Relaxed structures: Pm-3m K3OI(100) on Aem2 Bi2TeO5(100)

3 cells of K3OI(100) on 2 of Bi2TeO5(100), with [010] along [001]; the film is strained by +4.5% and +4.2% in the plane and −1.5% along its normal. The learned potential PET-MAD placed the film on the substrate, for up to three pairs of terminations. DFT then relaxed up to 6 Å on each side of the interface, with the rest of the substrate held and the rest of the film rigid, and the same atoms of each slab alone.

The interface (32 Bi, 12 I, 36 K, 92 O and 16 Te atoms), relaxed in r2SCAN+rVV10:
188
Lattice="5.4944 0 0 0 16.4394 0 0 0 56" pbc="T T F"
O 1.599 2.393 7.443
O 1.614 5.812 7.446
O 4.346 10.613 7.443
O 4.361 14.032 7.446
Bi 0.242 4.11 8.027
Bi 2.99 12.329 8.027
Te 2.973 1.324 8.14
Te 2.977 6.899 8.138
Te 0.226 9.543 8.14
Te 0.23 15.119 8.138
O 4.063 2.601 8.981
O 4.079 5.635 8.984
O 1.316 10.82 8.981
O 1.332 13.855 8.984
O 2.122 0.672 9.672
O 2.12 7.555 9.665
O 4.869 8.892 9.672
O 4.867 15.774 9.665
O 0.898 4.103 9.964
O 3.645 12.323 9.964
Bi 2.832 4.109 11.003
Bi 0.085 12.329 11.003
Bi 0.23 1.394 11.128
Bi 0.229 6.827 11.129
Bi 2.977 9.614 11.128
Bi 2.976 15.047 11.129
O 1.771 2.643 12.18
O 1.771 5.577 12.18
O 4.518 10.863 12.18
O 4.518 13.796 12.18
O 1.351 0 12.39
O 4.098 0 12.39
O 1.351 8.22 12.39
O 4.098 8.22 12.39
O 4.518 2.643 12.599
O 4.518 5.577 12.599
O 1.771 10.863 12.599
O 1.771 13.796 12.599
Bi 2.979 1.397 13.652
Bi 2.979 6.823 13.652
Bi 0.232 9.617 13.652
Bi 0.232 15.043 13.652
Bi 0.078 4.11 13.778
Bi 2.825 12.329 13.778
O 3.633 4.11 14.799
O 0.886 12.329 14.799
O 4.872 0.735 15.121
O 4.872 7.485 15.121
O 2.125 8.954 15.121
O 2.125 15.705 15.121
O 1.323 2.611 15.801
O 1.323 5.608 15.801
O 4.07 10.831 15.801
O 4.07 13.828 15.801
Te 0.278 1.31 16.645
Te 0.278 6.91 16.645
Te 3.025 9.53 16.645
Te 3.025 15.129 16.645
Bi 2.903 4.11 16.728
Bi 0.156 12.329 16.728
O 4.426 2.386 17.393
O 4.426 5.833 17.393
O 1.679 10.606 17.393
O 1.679 14.053 17.393
O 1.679 2.386 18.908
O 1.679 5.833 18.908
O 4.426 10.606 18.908
O 4.426 14.053 18.908
Bi 0.156 4.11 19.573
Bi 2.903 12.329 19.573
Te 3.025 1.31 19.655
Te 3.025 6.91 19.655
Te 0.278 9.53 19.655
Te 0.278 15.129 19.655
O 4.07 2.611 20.499
O 4.07 5.608 20.499
O 1.323 10.831 20.499
O 1.323 13.828 20.499
O 2.125 0.735 21.18
O 2.125 7.485 21.18
O 4.872 8.954 21.18
O 4.872 15.705 21.18
O 0.886 4.11 21.502
O 3.633 12.329 21.502
Bi 2.825 4.11 22.523
Bi 0.078 12.329 22.523
Bi 0.232 1.397 22.648
Bi 0.232 6.823 22.648
Bi 2.979 9.617 22.648
Bi 2.979 15.043 22.648
O 1.771 2.643 23.701
O 1.771 5.577 23.701
O 4.518 10.863 23.701
O 4.518 13.796 23.701
O 1.351 0 23.911
O 4.098 0 23.911
O 1.351 8.22 23.911
O 4.098 8.22 23.911
O 1.692 10.891 23.95
O 4.401 5.499 24.007
O 4.549 2.623 24.176
O 1.811 13.798 24.185
Bi 2.986 6.84 25.116
Bi 0.264 9.748 25.139
Bi 0.112 15.062 25.103
Bi 2.993 1.54 25.156
Bi 5.451 4.316 25.444
Bi 2.708 12.256 25.351
O 3.388 3.899 26.206
O 0.767 11.989 26.171
O 2.637 9.502 26.283
O 5.139 6.395 26.411
O 3.817 14.044 26.842
O 4.492 0.368 26.897
O 0.98 2.55 27.556
Te 2.848 15.41 27.68
Te 2.831 9.489 28.128
Bi 2.812 3.936 28.17
O 1.738 6.083 28.214
O 4.542 10.164 28.3
Bi 0.123 12.45 28.289
Te 0.017 6.822 28.373
O 1.523 14.126 28.386
Te 0.093 1.155 28.5
O 1.897 11.002 28.746
O 4.475 5.29 28.832
O 4.069 2.246 28.878
O 3.631 15.493 29.378
K 2.93 12.852 30.316
O 0.27 7.031 30.418
O 0.527 1.441 30.517
K 0.262 4.015 30.523
K 2.92 6.761 30.484
O 0.152 12.464 30.537
K 0.26 9.804 30.556
K 0.407 15.069 30.562
K 3.094 1.103 30.863
K 0.3 1.357 33.146
I 3.012 4.112 33.129
K 0.212 6.934 33.076
I 2.985 9.544 33.129
K 0.184 12.326 33.1
I 3.001 15.059 33.329
O 0.245 1.37 35.675
K 2.992 1.37 35.675
K 0.245 4.11 35.675
O 0.245 6.85 35.675
K 2.992 6.85 35.675
K 0.245 9.59 35.675
O 0.245 12.33 35.675
K 2.992 12.33 35.675
K 0.245 15.07 35.675
K 0.245 1.37 38.264
I 2.992 4.11 38.264
K 0.245 6.85 38.264
I 2.992 9.59 38.264
K 0.245 12.33 38.264
I 2.992 15.07 38.264
O 0.245 1.37 40.853
K 2.992 1.37 40.853
K 0.245 4.11 40.853
O 0.245 6.85 40.853
K 2.992 6.85 40.853
K 0.245 9.59 40.853
O 0.245 12.33 40.853
K 2.992 12.33 40.853
K 0.245 15.07 40.853
K 0.245 1.37 43.442
I 2.992 4.11 43.442
K 0.245 6.85 43.442
I 2.992 9.59 43.442
K 0.245 12.33 43.442
I 2.992 15.07 43.442
K 3.006 1.376 45.991
K 0.239 4.11 45.987
K 3.006 6.856 45.991
K 0.239 9.59 45.987
K 3.006 12.336 45.991
K 0.239 15.07 45.987
O 0.241 1.374 46.056
O 0.241 6.854 46.056
O 0.241 12.334 46.056
I 2.986 4.113 48.372
I 2.986 9.593 48.372
I 2.986 15.073 48.372
K 0.248 1.371 48.534
K 0.248 6.851 48.534
K 0.248 12.33 48.534

The strained slab of Pm-3m K3OI(100) alone (12 I, 36 K and 12 O atoms), relaxed in r2SCAN+rVV10:
60
Lattice="5.4944 0 0 0 16.4394 0 0 0 32" pbc="T T F"
K 0.235 4.084 6.946
K 0.235 9.564 6.946
K 0.235 15.044 6.946
K 2.985 1.341 6.951
K 2.985 6.821 6.951
K 2.985 12.301 6.951
O 0.231 1.34 7.073
O 0.231 6.82 7.073
O 0.231 12.3 7.073
I 2.98 4.08 9.548
I 2.98 9.56 9.548
I 2.98 15.04 9.548
K 0.233 1.342 9.608
K 0.233 6.822 9.608
K 0.233 12.302 9.608
O 0.235 1.342 12.19
K 2.983 1.342 12.19
K 0.235 4.082 12.19
O 0.235 6.822 12.19
K 2.983 6.822 12.19
K 0.235 9.562 12.19
O 0.235 12.302 12.19
K 2.983 12.302 12.19
K 0.235 15.041 12.19
K 0.235 1.342 14.779
I 2.983 4.082 14.779
K 0.235 6.822 14.779
I 2.983 9.562 14.779
K 0.235 12.302 14.779
I 2.983 15.041 14.779
O 0.235 1.342 17.368
K 2.983 1.342 17.368
K 0.235 4.082 17.368
O 0.235 6.822 17.368
K 2.983 6.822 17.368
K 0.235 9.562 17.368
O 0.235 12.302 17.368
K 2.983 12.302 17.368
K 0.235 15.041 17.368
K 0.235 1.342 19.956
I 2.983 4.082 19.956
K 0.235 6.822 19.956
I 2.983 9.562 19.956
K 0.235 12.302 19.956
I 2.983 15.041 19.956
K 2.997 1.348 22.505
K 0.23 4.082 22.502
K 2.997 6.828 22.505
K 0.23 9.562 22.502
K 2.997 12.308 22.505
K 0.23 15.042 22.502
O 0.232 1.346 22.57
O 0.232 6.826 22.57
O 0.232 12.306 22.57
I 2.976 4.085 24.886
I 2.976 9.565 24.886
I 2.976 15.045 24.886
K 0.238 1.343 25.049
K 0.238 6.823 25.049
K 0.238 12.302 25.049

The interface (32 Bi, 12 I, 36 K, 92 O and 16 Te atoms), relaxed in r2SCAN+rVV10:
188
Lattice="5.4944 0 0 0 16.4394 0 0 0 56" pbc="T T F"
O 1.599 2.393 7.02
O 1.614 5.812 7.023
O 4.346 10.613 7.02
O 4.361 14.032 7.023
Bi 0.242 4.11 7.604
Bi 2.99 12.329 7.604
Te 2.973 1.324 7.717
Te 2.977 6.899 7.715
Te 0.226 9.543 7.717
Te 0.23 15.119 7.715
O 4.063 2.601 8.559
O 4.079 5.635 8.561
O 1.316 10.82 8.559
O 1.332 13.855 8.561
O 2.122 0.672 9.249
O 2.12 7.555 9.242
O 4.869 8.892 9.249
O 4.867 15.774 9.242
O 0.898 4.103 9.541
O 3.645 12.323 9.541
Bi 2.832 4.109 10.581
Bi 0.085 12.329 10.581
Bi 0.23 1.394 10.706
Bi 0.229 6.827 10.707
Bi 2.977 9.614 10.706
Bi 2.976 15.047 10.707
O 1.771 2.643 11.758
O 1.771 5.577 11.758
O 4.518 10.863 11.758
O 4.518 13.796 11.758
O 1.351 0 11.967
O 4.098 0 11.967
O 1.351 8.22 11.967
O 4.098 8.22 11.967
O 4.518 2.643 12.177
O 4.518 5.577 12.177
O 1.771 10.863 12.177
O 1.771 13.796 12.177
Bi 2.979 1.397 13.23
Bi 2.979 6.823 13.23
Bi 0.232 9.617 13.23
Bi 0.232 15.043 13.23
Bi 0.078 4.11 13.355
Bi 2.825 12.329 13.355
O 3.633 4.11 14.376
O 0.886 12.329 14.376
O 4.872 0.735 14.698
O 4.872 7.485 14.698
O 2.125 8.954 14.698
O 2.125 15.705 14.698
O 1.323 2.611 15.379
O 1.323 5.608 15.379
O 4.07 10.831 15.379
O 4.07 13.828 15.379
Te 0.278 1.31 16.223
Te 0.278 6.91 16.223
Te 3.025 9.53 16.223
Te 3.025 15.129 16.223
Bi 2.903 4.11 16.305
Bi 0.156 12.329 16.305
O 4.426 2.386 16.97
O 4.426 5.833 16.97
O 1.679 10.606 16.97
O 1.679 14.053 16.97
O 1.679 2.386 18.485
O 1.679 5.833 18.485
O 4.426 10.606 18.485
O 4.426 14.053 18.485
Te 3.025 1.31 19.233
Bi 0.156 4.11 19.15
Te 3.025 6.91 19.233
Te 0.278 9.53 19.233
Bi 2.903 12.329 19.15
Te 0.278 15.129 19.233
O 4.07 2.611 20.077
O 4.07 5.608 20.077
O 1.323 10.831 20.077
O 1.323 13.828 20.077
O 2.125 0.735 20.757
O 2.125 7.485 20.757
O 4.872 8.954 20.757
O 4.872 15.705 20.757
O 0.886 4.11 21.079
O 3.633 12.329 21.079
Bi 2.825 4.11 22.1
Bi 0.078 12.329 22.1
Bi 0.232 1.397 22.226
Bi 0.232 6.823 22.226
Bi 2.979 9.617 22.226
Bi 2.979 15.043 22.226
O 1.771 2.643 23.279
O 1.771 5.577 23.279
O 4.518 10.863 23.279
O 4.518 13.796 23.279
O 1.351 0 23.488
O 4.098 0 23.488
O 1.351 8.22 23.488
O 4.098 8.22 23.488
O 4.543 2.668 23.686
O 4.531 5.544 23.677
O 1.751 10.854 23.707
O 1.755 13.803 23.709
Bi 0.217 9.59 24.721
Bi 0.214 15.071 24.722
Bi 2.995 1.421 24.769
Bi 2.992 6.803 24.765
Bi 0.082 4.112 24.857
Bi 2.784 12.328 24.896
O 3.651 4.081 25.881
O 0.836 12.32 25.911
O 2.218 8.896 26.132
O 4.94 0.833 26.166
O 4.964 7.323 26.157
O 2.2 15.776 26.154
O 1.603 2.458 26.941
O 1.687 5.808 26.975
O 3.895 10.932 27.008
O 3.91 13.74 26.99
Te 0.345 1.312 27.725
Te 0.351 6.876 27.736
Te 2.89 9.533 27.744
Te 2.9 15.124 27.747
Bi 3.081 4.096 27.845
Bi 0.128 12.327 27.829
O 1.33 10.372 28.344
O 4.707 2.604 28.435
O 4.782 5.507 28.409
O 1.355 14.262 28.355
K 0.005 4.064 30.781
K 0.225 9.567 30.859
I 3.149 12.288 30.945
K 0.222 15.028 30.865
I 2.677 1.297 30.999
I 2.691 6.85 30.972
O 0.045 4.073 33.336
K 0.059 1.344 33.376
K 2.804 4.073 33.351
K 0.065 6.797 33.366
O 0.164 9.562 33.353
K 2.91 9.553 33.384
K 0.21 12.29 33.395
O 0.161 15.015 33.356
K 2.907 15.024 33.387
I 2.874 1.329 35.944
K 0.127 4.069 35.944
I 2.874 6.809 35.944
K 0.127 9.549 35.944
I 2.874 12.289 35.944
K 0.127 15.029 35.944
K 0.127 1.329 38.533
O 0.127 4.069 38.533
K 2.874 4.069 38.533
K 0.127 6.809 38.533
O 0.127 9.549 38.533
K 2.874 9.549 38.533
K 0.127 12.289 38.533
O 0.127 15.029 38.533
K 2.874 15.029 38.533
I 2.874 1.329 41.122
K 0.127 4.069 41.122
I 2.874 6.809 41.122
K 0.127 9.549 41.122
I 2.874 12.289 41.122
K 0.127 15.029 41.122
K 0.127 1.329 43.71
O 0.127 4.069 43.71
K 2.874 4.069 43.71
K 0.127 6.809 43.71
O 0.127 9.549 43.71
K 2.874 9.549 43.71
K 0.127 12.289 43.71
O 0.127 15.029 43.71
K 2.874 15.029 43.71
K 0.118 4.065 46.292
K 0.118 9.545 46.292
K 0.118 15.025 46.292
I 2.871 1.326 46.36
I 2.871 6.806 46.36
I 2.871 12.285 46.36
O 0.122 4.068 48.847
O 0.122 9.548 48.847
O 0.122 15.027 48.847
K 2.877 4.069 48.947
K 2.877 9.548 48.947
K 2.877 15.028 48.947
K 0.13 1.329 48.953
K 0.13 6.809 48.953
K 0.13 12.289 48.953

The strained slab of Pm-3m K3OI(100) alone (12 I, 36 K and 12 O atoms), relaxed in r2SCAN+rVV10:
60
Lattice="5.4944 0 0 0 16.4394 0 0 0 32" pbc="T T F"
K 0.151 4.059 6.958
K 0.151 9.538 6.958
K 0.151 15.018 6.958
I 2.894 1.321 7.105
I 2.894 6.801 7.105
I 2.894 12.281 7.105
O 0.151 4.06 9.432
O 0.151 9.54 9.432
O 0.151 15.02 9.432
K 0.151 1.321 9.491
K 2.904 4.059 9.49
K 0.151 6.8 9.491
K 2.904 9.539 9.49
K 0.151 12.28 9.491
K 2.904 15.019 9.49
I 2.898 1.318 12.033
K 0.151 4.058 12.033
I 2.898 6.798 12.033
K 0.151 9.537 12.033
I 2.898 12.277 12.033
K 0.151 15.017 12.033
K 0.151 1.318 14.622
O 0.151 4.058 14.622
K 2.898 4.058 14.622
K 0.151 6.798 14.622
O 0.151 9.537 14.622
K 2.898 9.537 14.622
K 0.151 12.277 14.622
O 0.151 15.017 14.622
K 2.898 15.017 14.622
I 2.898 1.318 17.21
K 0.151 4.058 17.21
I 2.898 6.798 17.21
K 0.151 9.537 17.21
I 2.898 12.277 17.21
K 0.151 15.017 17.21
K 0.151 1.318 19.799
O 0.151 4.058 19.799
K 2.898 4.058 19.799
K 0.151 6.798 19.799
O 0.151 9.537 19.799
K 2.898 9.537 19.799
K 0.151 12.277 19.799
O 0.151 15.017 19.799
K 2.898 15.017 19.799
I 2.895 1.314 22.448
K 0.141 4.054 22.381
I 2.895 6.794 22.448
K 0.141 9.533 22.381
I 2.895 12.274 22.448
K 0.141 15.013 22.381
O 0.146 4.056 24.936
O 0.146 9.536 24.936
O 0.146 15.016 24.936
K 0.153 1.318 25.042
K 2.901 4.057 25.036
K 0.153 6.797 25.042
K 2.901 9.537 25.036
K 0.153 12.277 25.042
K 2.901 15.017 25.036
